Relaxed crystal structures

LaPa3O4 (Pm-3m), relaxed in r2SCAN:
{"group": "Pm-3m", "cell": {"a": 4.96}, "sites": [["La", "1a", 0, 0, 0], ["Pa", "3c", 0, 0.5, 0.5], ["O", "1b", 0.5, 0.5, 0.5], ["O", "3d", 0.5, 0, 0]]}

La2Pa2O7 (Fd-3m), relaxed in r2SCAN:
{"group": "Fd-3m", "origin": 2, "cell": {"a": 11.115}, "sites": [["La", "16d", 0.5, 0.5, 0.5], ["Pa", "16c", 0, 0, 0], ["O", "48f", 0.3499, 0.125, 0.125], ["O", "8b", 0.375, 0.375, 0.375]]}

La2Th4O11 (Cm), relaxed in r2SCAN:
{"group": "Cm", "cell": {"a": 6.941, "b": 11.976, "c": 6.935, "beta": 109.47}, "sites": [["La", "4b", 0, 0.3355, 0], ["Th", "2a", 0.9962, 0, 0.9733], ["Th", "2a", 0.5213, 0, 0.499], ["Th", "4b", 0.9884, 0.1812, 0.4998], ["O", "2a", 0.8965, 0, 0.6031], ["O", "2a", 0.3485, 0, 0.1414], ["O", "4b", 0.3448, 0.15, 0.5853], ["O", "4b", 0.9073, 0.1459, 0.1538], ["O", "4b", 0.128, 0.335, 0.3814], ["O", "2a", 0.6354, 0, 0.8573], ["O", "4b", 0.6153, 0.3244, 0.8603]]}

La3Th3PaO13 (R3), relaxed in r2SCAN:
{"group": "R3", "cell": {"a": 10.516, "c": 9.778}, "sites": [["Pa", "3a", 0, 0, 0.9764], ["Th", "9b", 0.7988, 0.743, 0.3427], ["La", "9b", 0.8628, 0.5683, -0.0055], ["O", "3a", 0, 0, 0.7514], ["O", "9b", 0.8384, 0.8027, 0.0997], ["O", "9b", 0.1699, 0.2103, 0.398], ["O", "9b", 0.1232, 0.4208, 0.2524], ["O", "9b", 0.1799, 0.2272, 0.9112]]}

La2CeTh4O13 (P1), relaxed in r2SCAN:
{"group": "P1", "cell": {"a": 6.887, "b": 6.887, "c": 6.878, "alpha": 99.62, "beta": 99.68, "gamma": 99.46}, "sites": [["Ce", "1a", 0.9745, 0.9771, 0.9776], ["Th", "1a", 0.1399, 0.2853, 0.6002], ["Th", "1a", 0.5982, 0.1407, 0.2842], ["Th", "1a", 0.2842, 0.6004, 0.1393], ["Th", "1a", 0.8573, 0.7045, 0.4273], ["La", "1a", 0.4265, 0.8584, 0.7042], ["La", "1a", 0.7018, 0.4262, 0.8568], ["O", "1a", 0.7518, 0.7465, 0.7402], ["O", "1a", 0.9244, 0.0541, 0.3111], ["O", "1a", 0.3026, 0.9294, 0.064], ["O", "1a", 0.0637, 0.305, 0.93], ["O", "1a", 0.5766, 0.4485, 0.1949], ["O", "1a", 0.1794, 0.5738, 0.4393], ["O", "1a", 0.4382, 0.1884, 0.5652], ["O", "1a", 0.3785, 0.5492, 0.8314], ["O", "1a", 0.8325, 0.3879, 0.5441], ["O", "1a", 0.5564, 0.8289, 0.3793], ["O", "1a", 0.0914, 0.952, 0.6715], ["O", "1a", 0.6787, 0.096, 0.9592], ["O", "1a", 0.9522, 0.6786, 0.1054]]}

La3Th3PaO13 (R3m), relaxed in r2SCAN:
{"group": "R3m", "cell": {"a": 3.952, "c": 66.605}, "sites": [["La", "3a", 0, 0, 0], ["Pa", "3a", 0, 0, 0.3798], ["La", "3a", 0, 0, 0.7618], ["Th", "3a", 0, 0, 0.1429], ["Th", "3a", 0, 0, 0.525], ["Th", "3a", 0, 0, 0.9069], ["La", "3a", 0, 0, 0.2882], ["O", "3a", 0, 0, 0.0357], ["O", "3a", 0, 0, 0.3453], ["O", "3a", 0, 0, 0.4107], ["O", "3a", 0, 0, 0.7208], ["O", "3a", 0, 0, 0.7989], ["O", "3a", 0, 0, 0.107], ["O", "3a", 0, 0, 0.1805], ["O", "3a", 0, 0, 0.4896], ["O", "3a", 0, 0, 0.5625], ["O", "3a", 0, 0, 0.8716], ["O", "3a", 0, 0, 0.946], ["O", "3a", 0, 0, 0.2531], ["O", "3a", 0, 0, 0.6462]]}

La3Th3PaO13 (R-3), relaxed in r2SCAN:
{"group": "R-3", "cell": {"a": 10.541, "c": 19.568}, "sites": [["Pa", "3a", 0, 0, 0], ["Pa", "3b", 0, 0, 0.5], ["Th", "18f", 0.2115, 0.2547, 0.1724], ["La", "18f", 0.1859, 0.2329, 0.6676], ["O", "6c", 0, 0, 0.3823], ["O", "18f", 0.1663, 0.1937, 0.0554], ["O", "18f", 0.1734, 0.2301, 0.5384], ["O", "18f", 0.8217, 0.785, 0.1973], ["O", "18f", 0.7989, 0.7561, 0.7096]]}
